Relaxed crystal structures

Sr2MnWO6 (P21/c), relaxed in HSE06:
{"group": "P2_1/n", "cell": {"a": 5.665, "b": 5.69, "c": 8.007, "beta": 90.1}, "sites": [["Sr", "4e", 0.9951, 0.0284, 0.2495], ["Mn", "2c", 0.5, 0, 0.5], ["W", "2b", 0.5, 0, 0], ["O", "4e", 0.0636, 0.4862, 0.2655], ["O", "4e", 0.7346, 0.2966, 0.4679], ["O", "4e", 0.2009, 0.2333, 0.5347]]}

Sr2MnMoO6 (P21/c), relaxed in r2SCAN:
{"group": "P2_1/n", "cell": {"a": 5.644, "b": 5.646, "c": 7.962, "beta": 90.1}, "sites": [["Sr", "4e", 0.9959, 0.0252, 0.2496], ["Mn", "2c", 0.5, 0, 0.5], ["Mo", "2b", 0.5, 0, 0], ["O", "4e", 0.0602, 0.4893, 0.2622], ["O", "4e", 0.7334, 0.2917, 0.4689], ["O", "4e", 0.206, 0.2311, 0.5319]]}

BaLaMn2O5 (P4/nmm), relaxed in r2SCAN+U:
{"group": "P4/nmm", "origin": 2, "cell": {"a": 5.664, "c": 7.779}, "sites": [["Ba", "2a", 0.75, 0.25, 0], ["La", "2b", 0.75, 0.25, 0.5], ["Mn", "2c", 0.25, 0.25, 0.2635], ["Mn", "2c", 0.25, 0.25, 0.7483], ["O", "8j", 0.4925, 0.4925, 0.3017], ["O", "2c", 0.25, 0.25, 0.0039]]}

Sr3CaMn2W2O12 (P1), relaxed in r2SCAN+U:
{"group": "P1", "cell": {"a": 5.623, "b": 5.691, "c": 7.974, "alpha": 90.13, "beta": 90.09, "gamma": 90.09}, "sites": [["Ca", "1a", 0.9903, 0.0472, 0.2482], ["Sr", "1a", 0.5045, 0.5333, 0.2512], ["Sr", "1a", 0.0051, 0.9706, 0.7503], ["Sr", "1a", 0.4918, 0.4634, 0.7493], ["Mn", "1a", 0.4995, -0.0006, 0.498], ["Mn", "1a", -0.0018, 0.5047, 0.0017], ["W", "1a", 0.4971, 0, 0.0041], ["W", "1a", 0.0016, 0.5011, 0.4977], ["O", "1a", 0.0667, 0.4632, 0.2637], ["O", "1a", 0.408, 0.9882, 0.2367], ["O", "1a", 0.9306, 0.5237, 0.734], ["O", "1a", 0.5652, 0.0072, 0.7673], ["O", "1a", 0.7287, 0.2996, 0.4685], ["O", "1a", 0.7742, 0.8087, 0.0495], ["O", "1a", 0.2762, 0.6958, 0.5303], ["O", "1a", 0.2307, 0.2028, 0.9651], ["O", "1a", 0.1985, 0.2301, 0.5394], ["O", "1a", 0.3062, 0.7249, 0.966], ["O", "1a", 0.8144, 0.7778, 0.4509], ["O", "1a", 0.7002, 0.2688, 0.0397]]}

CaLaMnTaO6 (P21), relaxed in r2SCAN+U:
{"group": "P2_1", "cell": {"a": 5.588, "b": 5.749, "c": 8, "beta": 89.78}, "sites": [["Ca", "2a", 0.7369, 0.051, 0.9955], ["La", "2a", 0.7618, 0.9526, 0.5004], ["Mn", "2a", 0.2514, -0.0004, 0.2415], ["Ta", "2a", 0.2493, 0.0001, 0.7624], ["O", "2a", 0.8593, 0.4532, 0.011], ["O", "2a", 0.657, 0.5286, 0.4873], ["O", "2a", 0.4626, 0.3123, 0.2025], ["O", "2a", 0.036, 0.6956, 0.2999], ["O", "2a", 0.9469, 0.2217, 0.3083], ["O", "2a", 0.571, 0.789, 0.1938]]}

CaLaMgNbO6 (P21), relaxed in r2SCAN+U:
{"group": "P2_1", "cell": {"a": 5.538, "b": 5.639, "c": 7.895, "beta": 89.9}, "sites": [["Ca", "2a", 0.7384, 0.052, 0.997], ["La", "2a", 0.7589, 0.9663, 0.5001], ["Mg", "2a", 0.2502, 0.0056, 0.2449], ["Nb", "2a", 0.25, 0.0062, 0.7643], ["O", "2a", 0.8468, 0.4714, 0.0043], ["O", "2a", 0.6675, 0.5254, 0.4935], ["O", "2a", 0.464, 0.306, 0.2052], ["O", "2a", 0.0349, 0.7109, 0.2954], ["O", "2a", 0.957, 0.225, 0.2993], ["O", "2a", 0.5551, 0.7945, 0.2013]]}

CaLaMgTaO6 (P21), relaxed in r2SCAN+U:
{"group": "P2_1", "cell": {"a": 5.542, "b": 5.638, "c": 7.896, "beta": 89.88}, "sites": [["Ca", "2a", 0.7386, 0.051, 0.9969], ["La", "2a", 0.7586, 0.9674, 0.5], ["Mg", "2a", 0.2503, 0.0057, 0.244], ["Ta", "2a", 0.2496, 0.006, 0.7632], ["O", "2a", 0.8466, 0.4713, 0.0046], ["O", "2a", 0.6684, 0.5247, 0.4929], ["O", "2a", 0.4644, 0.3056, 0.206], ["O", "2a", 0.0342, 0.7113, 0.2956], ["O", "2a", 0.9575, 0.2258, 0.2996], ["O", "2a", 0.5551, 0.794, 0.2018]]}

CaLa3Mn2TiNbO12 (P1), relaxed in r2SCAN+U:
{"group": "P1", "cell": {"a": 5.588, "b": 5.742, "c": 8, "alpha": 90.22, "beta": 90.13, "gamma": 90.32}, "sites": [["Ca", "1a", 0.9858, 0.0531, 0.2622], ["La", "1a", 0.5073, 0.5448, 0.2614], ["La", "1a", 0.0117, 0.9525, 0.742], ["La", "1a", 0.49, 0.4547, 0.7431], ["Mn", "1a", 0.5007, 0.0007, 0.4969], ["Mn", "1a", 0, 0.5, 0.0047], ["Nb", "1a", 0.5, 0.0026, 0.0075], ["Ti", "1a", -0.0011, 0.4992, 0.495], ["O", "1a", 0.0907, 0.4592, 0.2632], ["O", "1a", 0.3937, 0.9726, 0.2387], ["O", "1a", 0.9105, 0.5318, 0.7385], ["O", "1a", 0.5931, 0.0249, 0.7615], ["O", "1a", 0.7134, 0.3069, 0.4586], ["O", "1a", 0.7852, 0.8157, 0.0535], ["O", "1a", 0.2858, 0.6928, 0.5429], ["O", "1a", 0.2196, 0.2, 0.9445], ["O", "1a", 0.196, 0.2202, 0.5526], ["O", "1a", 0.3079, 0.7187, 0.9467], ["O", "1a", 0.8098, 0.781, 0.4482], ["O", "1a", 0.683, 0.2945, 0.0495]]}

CaLa3Mn2TiNbO12 (P21), relaxed in r2SCAN+U:
{"group": "P2_1", "cell": {"a": 5.593, "b": 5.736, "c": 15.965, "beta": 89.95}, "sites": [["Ca", "2a", 0.7353, 0.0525, 0.9978], ["La", "2a", 0.7621, 0.9549, 0.2515], ["La", "2a", 0.2401, 0.4524, 0.2509], ["La", "2a", 0.741, 0.045, 0.4996], ["Mn", "2a", 0.2509, 0.0002, 0.1217], ["Mn", "2a", 0.7497, 0.4996, 0.3752], ["Nb", "2a", 0.7519, 0.5018, 0.118], ["Ti", "2a", 0.2516, -0.0013, 0.3748], ["O", "2a", 0.861, 0.4542, 0.0051], ["O", "2a", 0.4643, 0.312, 0.1009], ["O", "2a", 0.0363, 0.6972, 0.1508], ["O", "2a", 0.9479, 0.2219, 0.1549], ["O", "2a", 0.5701, 0.79, 0.0964], ["O", "2a", 0.658, 0.5306, 0.2438], ["O", "2a", 0.3419, 0.0268, 0.2556], ["O", "2a", 0.5329, 0.806, 0.3978], ["O", "2a", 0.9688, 0.1937, 0.353], ["O", "2a", 0.0577, 0.7179, 0.3507], ["O", "2a", 0.4426, 0.2815, 0.3999], ["O", "2a", 0.8389, 0.471, 0.5061]]}
